Relaxed structures from a DFT study of the reaction Si3H8(g) → Si2H5* + SiH3* (dissociative adsorption; Si2H5 goes to the Ge atom and SiH3 to the Si atom) at the two atoms of one dimer (bare Si and bare Ge) on otherwise H-covered Si(001)-2×1

They can include metastable forms and reference structures, such as a clean host or a free molecule. Learned potentials proposed many of the starting structures, and made any amorphous part.

A slab (GeH54Si114), relaxed in r2SCAN+rVV10 with the first 64 atoms held:
169
Lattice="15.3748 0 0 0 15.3748 0 0 0 27.5" pbc="T T F"
H 1.922 0.789 6
H 5.766 0.789 6
H 9.609 0.789 6
H 13.453 0.789 6
H 1.922 3.055 6
H 5.766 3.055 6
H 9.609 3.055 6
H 13.453 3.055 6
H 1.922 4.633 6
H 5.766 4.633 6
H 9.609 4.633 6
H 13.453 4.633 6
H 1.922 6.899 6
H 5.766 6.899 6
H 9.609 6.899 6
H 13.453 6.899 6
H 1.922 8.476 6
H 5.766 8.476 6
H 9.609 8.476 6
H 13.453 8.476 6
H 1.922 10.742 6
H 5.766 10.742 6
H 9.609 10.742 6
H 13.453 10.742 6
H 1.922 12.32 6
H 5.766 12.32 6
H 9.609 12.32 6
H 13.453 12.32 6
H 1.922 14.586 6
H 5.766 14.586 6
H 9.609 14.586 6
H 13.453 14.586 6
Si 1.922 1.922 6.968
Si 5.766 1.922 6.968
Si 9.609 1.922 6.968
Si 13.453 1.922 6.968
Si 1.922 5.766 6.968
Si 5.766 5.766 6.968
Si 9.609 5.766 6.968
Si 13.453 5.766 6.968
Si 1.922 9.609 6.968
Si 5.766 9.609 6.968
Si 9.609 9.609 6.968
Si 13.453 9.609 6.968
Si 1.922 13.453 6.968
Si 5.766 13.453 6.968
Si 9.609 13.453 6.968
Si 13.453 13.453 6.968
Si 0 1.922 8.327
Si 3.844 1.922 8.327
Si 7.687 1.922 8.327
Si 11.531 1.922 8.327
Si 0 5.766 8.327
Si 3.844 5.766 8.327
Si 7.687 5.766 8.327
Si 11.531 5.766 8.327
Si 0 9.609 8.327
Si 3.844 9.609 8.327
Si 7.687 9.609 8.327
Si 11.531 9.609 8.327
Si 0 13.453 8.327
Si 3.844 13.453 8.327
Si 7.687 13.453 8.327
Si 11.531 13.453 8.327
Si 3.877 -0.001 9.684
Si 7.655 0 9.683
Si 11.567 0 9.682
Si 15.344 0.001 9.682
Si 3.873 3.843 9.683
Si 7.654 3.843 9.682
Si 11.565 3.844 9.684
Si 15.338 3.844 9.685
Si 3.875 7.688 9.684
Si 7.661 7.688 9.686
Si 11.567 7.687 9.686
Si 15.338 7.687 9.685
Si 3.874 11.531 9.684
Si 7.653 11.531 9.682
Si 11.564 11.53 9.685
Si 15.339 11.53 9.685
Si 1.922 0 10.958
Si 9.611 0 10.952
Si 1.919 3.844 10.958
Si 9.608 3.843 10.955
Si 1.92 7.687 10.958
Si 9.614 7.687 10.965
Si 1.919 11.53 10.958
Si 9.606 11.53 10.957
Si 13.457 0.002 11.122
Si 5.763 3.84 11.121
Si 13.451 3.85 11.131
Si 5.769 7.688 11.122
Si 13.454 7.687 11.134
Si 5.764 11.534 11.123
Si 13.452 11.526 11.13
Si 5.767 15.373 11.126
Si 1.922 1.922 12.274
Si 9.617 1.92 12.267
Si 1.917 5.766 12.275
Si 9.642 5.762 12.28
Si 1.918 9.609 12.275
Si 9.644 9.61 12.283
Si 1.922 13.452 12.274
Si 9.612 13.455 12.267
Si 5.765 1.921 12.526
Si 13.453 1.923 12.524
Si 5.755 5.765 12.519
Si 13.434 5.767 12.541
Si 5.758 9.61 12.523
Si 13.437 9.608 12.538
Si 5.768 13.451 12.53
Si 13.456 13.455 12.519
Si 7.79 5.728 13.749
Si 0.109 1.922 13.767
Si 3.735 1.922 13.767
Si 7.802 1.916 13.755
Si 11.425 1.925 13.766
Si 0.102 5.767 13.767
Si 3.73 5.765 13.768
Si 11.417 5.82 13.808
Si 0.103 9.607 13.767
Si 3.731 9.61 13.769
Si 7.795 9.647 13.756
Si 11.423 9.559 13.805
Si 0.108 13.453 13.766
Si 3.735 13.453 13.768
Si 7.803 13.452 13.766
Si 11.427 13.458 13.754
Si 8.636 7.684 14.726
Si 0.717 0 14.986
Si 3.126 0 14.987
Si 8.413 0 14.983
Si 10.821 0 14.98
Si 0.715 3.846 14.986
Si 3.124 3.843 14.987
Si 8.43 3.825 14.981
Si 10.839 3.857 14.977
Si 0.714 7.687 14.988
Si 3.123 7.687 14.987
Si 0.714 11.529 14.986
Si 3.123 11.532 14.988
Si 8.445 11.544 14.994
Si 10.856 11.529 14.968
Ge 11.015 7.692 15.337
H 7.792 7.793 16.25
H 0.184 0 16.38
H 3.661 0 16.381
H 7.875 0.004 16.377
H 0.183 3.843 16.381
H 3.662 3.845 16.38
H 7.864 3.818 16.363
H 11.347 3.834 16.383
H 0.185 7.686 16.385
H 3.665 7.686 16.38
H 0.181 11.532 16.381
H 3.66 11.531 16.382
H 7.888 11.532 16.38
H 11.392 11.576 16.361
H 11.354 15.371 16.374
H 8.955 5.915 17.294
Si 8.411 7.256 17.599
H 9.877 10.002 17.577
H 13.04 8.659 17.916
H 7.124 7.1 18.334
H 12.064 6.479 18.4
Si 9.912 8.818 18.471
Si 12.058 7.921 18.745
H 9.326 9.236 19.781
H 12.448 8.06 20.177

A slab (GeH54Si114), relaxed in r2SCAN+rVV10 with the first 64 atoms held:
169
Lattice="15.3748 0 0 0 15.3748 0 0 0 27.5" pbc="T T F"
H 1.922 0.789 6
H 5.766 0.789 6
H 9.609 0.789 6
H 13.453 0.789 6
H 1.922 3.055 6
H 5.766 3.055 6
H 9.609 3.055 6
H 13.453 3.055 6
H 1.922 4.633 6
H 5.766 4.633 6
H 9.609 4.633 6
H 13.453 4.633 6
H 1.922 6.899 6
H 5.766 6.899 6
H 9.609 6.899 6
H 13.453 6.899 6
H 1.922 8.476 6
H 5.766 8.476 6
H 9.609 8.476 6
H 13.453 8.476 6
H 1.922 10.742 6
H 5.766 10.742 6
H 9.609 10.742 6
H 13.453 10.742 6
H 1.922 12.32 6
H 5.766 12.32 6
H 9.609 12.32 6
H 13.453 12.32 6
H 1.922 14.586 6
H 5.766 14.586 6
H 9.609 14.586 6
H 13.453 14.586 6
Si 1.922 1.922 6.968
Si 5.766 1.922 6.968
Si 9.609 1.922 6.968
Si 13.453 1.922 6.968
Si 1.922 5.766 6.968
Si 5.766 5.766 6.968
Si 9.609 5.766 6.968
Si 13.453 5.766 6.968
Si 1.922 9.609 6.968
Si 5.766 9.609 6.968
Si 9.609 9.609 6.968
Si 13.453 9.609 6.968
Si 1.922 13.453 6.968
Si 5.766 13.453 6.968
Si 9.609 13.453 6.968
Si 13.453 13.453 6.968
Si 0 1.922 8.327
Si 3.844 1.922 8.327
Si 7.687 1.922 8.327
Si 11.531 1.922 8.327
Si 0 5.766 8.327
Si 3.844 5.766 8.327
Si 7.687 5.766 8.327
Si 11.531 5.766 8.327
Si 0 9.609 8.327
Si 3.844 9.609 8.327
Si 7.687 9.609 8.327
Si 11.531 9.609 8.327
Si 0 13.453 8.327
Si 3.844 13.453 8.327
Si 7.687 13.453 8.327
Si 11.531 13.453 8.327
Si 3.877 0 9.684
Si 7.656 0 9.683
Si 11.566 0 9.682
Si 15.343 0 9.682
Si 3.874 3.844 9.683
Si 7.655 3.844 9.683
Si 11.566 3.844 9.684
Si 15.338 3.845 9.686
Si 3.874 7.687 9.684
Si 7.661 7.687 9.685
Si 11.568 7.687 9.686
Si 15.338 7.687 9.686
Si 3.874 11.531 9.683
Si 7.654 11.531 9.683
Si 11.564 11.531 9.685
Si 15.338 11.531 9.684
Si 1.922 0 10.958
Si 9.611 -0.001 10.954
Si 1.92 3.845 10.958
Si 9.609 3.842 10.955
Si 1.92 7.687 10.958
Si 9.614 7.685 10.963
Si 1.919 11.532 10.956
Si 9.607 11.53 10.957
Si 5.767 -0.001 11.125
Si 13.456 0.002 11.123
Si 5.764 3.841 11.121
Si 13.45 3.851 11.133
Si 5.768 7.687 11.12
Si 13.454 7.687 11.134
Si 5.765 11.534 11.122
Si 13.451 11.526 11.13
Si 1.921 1.922 12.273
Si 9.617 1.92 12.268
Si 1.919 5.766 12.277
Si 9.646 5.761 12.279
Si 1.917 9.61 12.272
Si 9.648 9.608 12.281
Si 1.922 13.453 12.273
Si 9.613 13.453 12.27
Si 5.765 1.922 12.525
Si 13.452 1.923 12.524
Si 5.758 5.766 12.52
Si 13.431 5.769 12.543
Si 5.76 9.608 12.519
Si 13.434 9.609 12.539
Si 5.768 13.452 12.529
Si 13.454 13.454 12.521
Si 7.796 5.734 13.746
Si 0.108 1.923 13.766
Si 3.735 1.921 13.766
Si 7.801 1.917 13.756
Si 11.425 1.926 13.767
Si 0.101 5.767 13.765
Si 3.734 5.765 13.771
Si 11.415 5.833 13.815
Si 11.422 9.547 13.81
Si 0.101 9.609 13.763
Si 3.732 9.613 13.764
Si 7.797 9.641 13.75
Si 0.108 13.453 13.766
Si 3.735 13.454 13.767
Si 7.802 13.451 13.766
Si 11.426 13.455 13.761
Si 8.659 7.686 14.721
Si 0.717 0.001 14.985
Si 3.125 0 14.986
Si 8.412 0 14.984
Si 10.82 0.001 14.981
Si 0.714 3.846 14.984
Si 3.122 3.841 14.987
Si 8.431 3.829 14.978
Si 10.84 3.861 14.974
Si 0.712 7.689 14.984
Si 3.12 7.692 14.98
Si 0.715 11.529 14.984
Si 3.123 11.533 14.985
Si 8.441 11.539 14.989
Si 10.852 11.519 14.968
Ge 11.033 7.695 15.379
H 7.694 7.802 16.195
H 0.184 0 16.38
H 3.661 0.001 16.38
H 7.873 0.004 16.377
H 11.351 -0.001 16.377
H 0.183 3.842 16.381
H 3.655 3.836 16.382
H 7.866 3.821 16.362
H 11.344 3.834 16.382
H 0.187 7.69 16.382
H 3.654 7.704 16.376
H 0.183 11.531 16.38
H 3.661 11.53 16.379
H 7.882 11.524 16.375
H 11.371 11.557 16.369
H 8.909 5.97 17.267
H 5.346 5.74 17.53
Si 8.149 7.204 17.573
H 9.757 9.936 17.67
Si 6.053 6.646 18.469
Si 9.412 8.869 18.635
H 5.254 7.873 18.699
H 10.626 8.257 19.22
H 8.576 9.442 19.724
H 6.283 5.952 19.762

A slab (GeH54Si114), relaxed in r2SCAN+rVV10 with the first 64 atoms held:
169
Lattice="15.3748 0 0 0 15.3748 0 0 0 27.5" pbc="T T F"
H 1.922 0.789 6
H 5.766 0.789 6
H 9.609 0.789 6
H 13.453 0.789 6
H 1.922 3.055 6
H 5.766 3.055 6
H 9.609 3.055 6
H 13.453 3.055 6
H 1.922 4.633 6
H 5.766 4.633 6
H 9.609 4.633 6
H 13.453 4.633 6
H 1.922 6.899 6
H 5.766 6.899 6
H 9.609 6.899 6
H 13.453 6.899 6
H 1.922 8.476 6
H 5.766 8.476 6
H 9.609 8.476 6
H 13.453 8.476 6
H 1.922 10.742 6
H 5.766 10.742 6
H 9.609 10.742 6
H 13.453 10.742 6
H 1.922 12.32 6
H 5.766 12.32 6
H 9.609 12.32 6
H 13.453 12.32 6
H 1.922 14.586 6
H 5.766 14.586 6
H 9.609 14.586 6
H 13.453 14.586 6
Si 1.922 1.922 6.968
Si 5.766 1.922 6.968
Si 9.609 1.922 6.968
Si 13.453 1.922 6.968
Si 1.922 5.766 6.968
Si 5.766 5.766 6.968
Si 9.609 5.766 6.968
Si 13.453 5.766 6.968
Si 1.922 9.609 6.968
Si 5.766 9.609 6.968
Si 9.609 9.609 6.968
Si 13.453 9.609 6.968
Si 1.922 13.453 6.968
Si 5.766 13.453 6.968
Si 9.609 13.453 6.968
Si 13.453 13.453 6.968
Si 0 1.922 8.327
Si 3.844 1.922 8.327
Si 7.687 1.922 8.327
Si 11.531 1.922 8.327
Si 0 5.766 8.327
Si 3.844 5.766 8.327
Si 7.687 5.766 8.327
Si 11.531 5.766 8.327
Si 0 9.609 8.327
Si 3.844 9.609 8.327
Si 7.687 9.609 8.327
Si 11.531 9.609 8.327
Si 0 13.453 8.327
Si 3.844 13.453 8.327
Si 7.687 13.453 8.327
Si 11.531 13.453 8.327
Si 3.877 0 9.684
Si 7.655 0 9.683
Si 11.567 0.001 9.682
Si 15.344 0 9.682
Si 3.873 3.843 9.683
Si 7.654 3.843 9.683
Si 11.564 3.843 9.684
Si 15.336 3.845 9.686
Si 3.874 7.688 9.683
Si 7.661 7.688 9.685
Si 11.57 7.688 9.684
Si 15.338 7.688 9.686
Si 3.874 11.531 9.684
Si 7.655 11.531 9.683
Si 11.565 11.531 9.684
Si 15.338 11.53 9.687
Si 1.922 -0.001 10.959
Si 9.611 0.004 10.954
Si 1.918 3.844 10.958
Si 9.607 3.843 10.956
Si 1.92 7.687 10.958
Si 9.616 7.688 10.958
Si 1.92 11.529 10.959
Si 9.609 11.53 10.957
Si 5.767 0.002 11.125
Si 13.456 0.001 11.123
Si 5.763 3.839 11.121
Si 13.449 3.851 11.133
Si 5.767 7.688 11.117
Si 13.454 7.688 11.135
Si 5.765 11.533 11.122
Si 13.45 11.522 11.134
Si 1.921 1.922 12.274
Si 9.613 1.922 12.274
Si 1.916 5.765 12.274
Si 9.651 5.766 12.274
Si 1.92 9.608 12.277
Si 9.656 9.608 12.279
Si 1.923 13.452 12.275
Si 9.617 13.457 12.265
Si 5.768 1.922 12.531
Si 13.453 1.922 12.524
Si 5.755 5.766 12.514
Si 13.429 5.77 12.543
Si 5.759 9.606 12.52
Si 13.431 9.605 12.546
Si 5.765 13.453 12.525
Si 13.456 13.454 12.521
Si 7.794 5.733 13.732
Si 7.802 9.628 13.74
Si 0.108 1.922 13.767
Si 3.735 1.921 13.767
Si 7.801 1.924 13.77
Si 11.425 1.926 13.767
Si 0.1 5.766 13.764
Si 3.731 5.763 13.767
Si 11.414 5.837 13.815
Si 11.418 9.535 13.822
Si 0.103 9.607 13.766
Si 3.735 9.607 13.772
Si 0.11 13.452 13.768
Si 3.736 13.453 13.768
Si 7.801 13.46 13.754
Si 11.428 13.456 13.76
Si 8.667 7.675 14.714
Si 0.718 0 14.986
Si 3.126 0 14.987
Si 8.413 -0.001 14.987
Si 10.821 0 14.982
Si 0.714 3.846 14.985
Si 3.123 3.842 14.987
Si 8.437 3.844 14.984
Si 10.845 3.864 14.971
Si 0.71 7.685 14.986
Si 3.117 7.683 14.985
Si 0.716 11.527 14.986
Si 3.126 11.531 14.988
Si 8.445 11.541 14.956
Si 10.853 11.519 14.965
Ge 11.031 7.681 15.407
H 7.77 7.475 16.26
H 7.873 11.54 16.342
H 0.184 -0.001 16.381
H 3.662 0 16.381
H 0.183 3.843 16.381
H 3.66 3.845 16.38
H 11.352 3.838 16.377
H 7.88 3.874 16.371
H 0.185 7.685 16.383
H 3.648 7.678 16.382
H 6.058 9.186 16.409
H 0.186 11.53 16.382
H 3.664 11.529 16.383
H 11.354 11.564 16.373
H 7.874 15.364 16.38
H 11.353 15.371 16.378
Si 7.004 8.409 17.243
H 9.743 9.89 17.543
H 6.265 7.409 18.056
Si 8.584 9.648 18.436
H 6.297 11.862 18.521
H 8.506 12.794 18.854
Si 7.612 11.655 19.177
H 9.024 8.794 19.572
H 7.408 11.592 20.647
